Relaxed surfaces of HfTaC2 (R-3m)

Miller indices refer to the conventional cell with roughly a = 3.2 Å, c = 15.7 Å. A slab's termination, or an adsorbate's site, needn't be the most stable one. Unless it was free, the lattice is the bulk crystal's, which may come from another functional.

A (10-14) slab with N added as an adsorbate (C16Hf8NTa8), relaxed in RPBE with the first 16 atoms held:
33
Lattice="6.4666 0 0 0 6.4835 0 0 0 21.9279" pbc="T T F"
C 0 3.334 6.236
C 3.233 3.334 6.236
Hf 1.617 1.644 6.34
Hf 4.85 1.644 6.34
C 0 6.456 6.265
C 3.233 6.456 6.265
Ta 1.617 4.896 6.439
Ta 4.85 4.896 6.439
C 1.617 1.605 8.549
C 4.85 1.605 8.549
C 1.617 4.916 8.508
C 4.85 4.916 8.508
Ta 0 0.049 8.618
Ta 3.233 0.049 8.618
Hf 0 3.232 8.61
Hf 3.233 3.232 8.61
Ta 1.616 1.598 10.842
Ta 4.85 1.593 10.794
Hf 1.616 4.905 10.801
Hf 4.849 4.905 10.813
C 3.24 0.041 10.875
C 6.459 0.041 10.874
C 0.001 3.218 10.899
C 3.231 3.217 10.899
Ta 3.268 3.189 12.965
Ta 6.427 3.19 12.965
Hf 3.257 0.007 13.144
Hf 6.439 0.007 13.144
C 1.615 1.743 13.085
C 4.849 1.669 13.179
C 4.85 4.792 13.203
C 1.617 4.727 13.47
N 1.614 5.739 14.366

A (10-14) slab with N added as an adsorbate (C16Hf8NTa8), relaxed in RPBE with the first 16 atoms held:
33
Lattice="6.4666 0 0 0 6.4835 0 0 0 21.9279" pbc="T T F"
C 0 3.334 6.236
C 3.233 3.334 6.236
Hf 1.617 1.644 6.34
Hf 4.85 1.644 6.34
C 0 6.456 6.265
C 3.233 6.456 6.265
Ta 1.617 4.896 6.439
Ta 4.85 4.896 6.439
C 1.617 1.605 8.549
C 4.85 1.605 8.549
C 1.617 4.916 8.508
C 4.85 4.916 8.508
Ta 0 0.049 8.618
Ta 3.233 0.049 8.618
Hf 0 3.232 8.61
Hf 3.233 3.232 8.61
Ta 1.617 1.626 10.849
Ta 4.85 1.62 10.79
Hf 1.617 4.876 10.824
Hf 4.85 4.886 10.804
C 0.002 0.042 10.852
C 3.231 0.042 10.852
C 3.245 3.221 10.903
C 6.455 3.221 10.903
Hf 3.263 0.06 13.046
Hf 6.437 0.06 13.046
Ta 3.288 3.235 13.032
Ta 6.412 3.235 13.032
C 1.617 1.605 13.086
C 4.85 1.705 13.175
C 4.85 4.805 13.205
C 1.617 4.881 13.307
N 1.617 3.895 14.258
